Relaxed surfaces of TbPbNi4 (F-43m)

Miller indices refer to the conventional cell with roughly a = 7.1 Å. A slab's termination, or an adsorbate's site, needn't be the most stable one. Unless it was free, the lattice is the bulk crystal's, which may come from another functional.

A (111) slab (16 Ni, 4 Pb and 4 Tb atoms), relaxed in RPBE with the first 12 atoms held:
24
Lattice="5.1098 0 0 0 8.8504 0 0 0 23.7243" pbc="T T F"
Ni 2.555 0 10.297
Ni 1.277 2.213 10.297
Ni 3.833 2.213 10.297
Ni 0 4.425 10.297
Ni 1.278 6.638 10.297
Ni 3.832 6.638 10.297
Pb 0 0 11.862
Pb 2.555 4.425 11.862
Ni 2.555 1.475 12.384
Ni 0 5.9 12.384
Tb 0 2.95 12.905
Tb 2.555 7.375 12.905
Pb 2.555 1.535 7.617
Ni 0 2.732 8.335
Ni 2.555 7.574 8.345
Tb 2.555 4.57 8.725
Tb 0 8.677 8.695
Ni 0 7.399 14.285
Ni 1.239 0.803 14.361
Ni 3.871 0.803 14.361
Ni 1.251 5.072 14.352
Ni 3.858 5.072 14.352
Ni 2.555 2.926 14.481
Pb 0 2.933 16.057

A (111) slab with C added as an adsorbate (1 C, 16 Ni, 4 Pb and 4 Tb atoms), relaxed in RPBE with the first 15 atoms held:
25
Lattice="5.1098 0 0 0 8.8504 0 0 0 23.7243" pbc="T T F"
Pb 2.555 1.535 6.367
Ni 0 2.732 7.085
Ni 2.555 7.574 7.095
Tb 0 8.677 7.445
Tb 2.555 4.57 7.475
Ni 2.555 0 9.047
Ni 1.277 2.213 9.047
Ni 3.833 2.213 9.047
Ni 0 4.425 9.047
Ni 1.278 6.638 9.047
Ni 3.832 6.638 9.047
Pb 0 0 10.612
Pb 2.555 4.425 10.612
Ni 2.555 1.475 11.134
Ni 0 5.9 11.134
Tb 0 2.918 11.643
Tb 2.555 7.364 12.154
C 0.001 6.252 12.956
Ni 1.246 0.839 13.137
Ni 3.864 0.839 13.137
Ni 1.309 4.95 13.2
Ni 3.801 4.95 13.201
Ni 2.555 2.849 13.255
Ni 0 7.767 13.86
Pb 5.109 2.833 14.876

A (111) slab (16 Ni, 4 Pb and 4 Tb atoms), relaxed in RPBE with the first 15 atoms held:
24
Lattice="5.1098 0 0 0 8.8504 0 0 0 23.7243" pbc="T T F"
Pb 2.555 1.535 6.367
Ni 0 2.732 7.085
Ni 2.555 7.574 7.095
Tb 0 8.677 7.445
Tb 2.555 4.57 7.475
Ni 2.555 0 9.047
Ni 1.277 2.213 9.047
Ni 3.833 2.213 9.047
Ni 0 4.425 9.047
Ni 1.278 6.638 9.047
Ni 3.832 6.638 9.047
Pb 0 0 10.612
Pb 2.555 4.425 10.612
Ni 2.555 1.475 11.134
Ni 0 5.9 11.134
Tb 0 2.944 11.63
Tb 2.555 7.367 11.889
Ni 1.234 0.813 13.127
Ni 3.876 0.813 13.127
Ni 1.245 5.05 13.112
Ni 3.865 5.05 13.112
Ni 0 7.386 13.077
Ni 2.555 2.922 13.223
Pb 0 2.93 14.804

A (111) slab with O added as an adsorbate (16 Ni, 1 O, 4 Pb and 4 Tb atoms), relaxed in RPBE with the first 13 atoms held:
25
Lattice="5.1098 0 0 0 8.8504 0 0 0 23.7243" pbc="T T F"
Pb 0 2.933 6.417
Ni 2.555 2.926 7.994
Ni 1.239 0.803 8.113
Ni 3.871 0.803 8.113
Ni 1.251 5.072 8.122
Ni 3.858 5.072 8.122
Ni 0 7.399 8.189
Tb 0 2.95 9.569
Tb 2.555 7.375 9.569
Ni 2.555 1.475 10.09
Ni 0 5.9 10.09
Pb 0 0 10.612
Pb 2.555 4.425 10.612
Ni 1.3 6.634 12.002
Ni 2.634 0.034 12.059
Ni 1.275 2.223 12.104
Ni 3.784 2.268 12.118
Ni 3.837 6.586 12.105
Ni 5.064 4.425 12.199
Tb 2.068 4.844 14.042
Ni 2.588 7.567 13.996
Ni 0.009 2.601 14.075
Tb 0.061 8.11 14.158
Pb 2.582 1.53 14.601
O 1.311 6.557 15.119

A (111) slab with O added as an adsorbate (16 Ni, 1 O, 4 Pb and 4 Tb atoms), relaxed in RPBE with the first 13 atoms held:
25
Lattice="5.1098 0 0 0 8.8504 0 0 0 23.7243" pbc="T T F"
Pb 0 2.933 6.417
Ni 2.555 2.926 7.994
Ni 1.239 0.803 8.113
Ni 3.871 0.803 8.113
Ni 1.251 5.072 8.122
Ni 3.858 5.072 8.122
Ni 0 7.399 8.189
Tb 0 2.95 9.569
Tb 2.555 7.375 9.569
Ni 2.555 1.475 10.09
Ni 0 5.9 10.09
Pb 0 0 10.612
Pb 2.555 4.425 10.612
Ni 2.555 0.029 12.108
Ni 1.296 2.209 12.141
Ni 3.814 2.209 12.141
Ni 1.282 6.617 12.1
Ni 3.828 6.617 12.1
Ni 0 4.411 12.212
Tb 0 8.581 13.764
Tb 2.555 4.649 13.945
Ni 0 2.613 14.109
Ni 2.555 7.55 14.14
Pb 2.555 1.479 14.735
O 2.555 6.207 15.316

A (111) slab (16 Ni, 4 Pb and 4 Tb atoms), relaxed in RPBE with the first 13 atoms held:
24
Lattice="5.1098 0 0 0 8.8504 0 0 0 23.7243" pbc="T T F"
Pb 0 2.933 6.417
Ni 2.555 2.926 7.994
Ni 1.239 0.803 8.113
Ni 3.871 0.803 8.113
Ni 1.251 5.072 8.122
Ni 3.858 5.072 8.122
Ni 0 7.399 8.189
Tb 0 2.95 9.569
Tb 2.555 7.375 9.569
Ni 2.555 1.475 10.09
Ni 0 5.9 10.09
Pb 0 0 10.612
Pb 2.555 4.425 10.612
Ni 2.554 0 12.058
Ni 1.309 2.216 12.178
Ni 3.8 2.217 12.177
Ni 1.282 6.573 12.162
Ni 3.826 6.572 12.162
Ni 0 4.405 12.254
Tb 2.553 4.551 13.77
Tb 5.109 8.644 13.751
Ni 5.108 2.683 14.142
Ni 2.554 7.598 14.059
Pb 2.554 1.499 14.85
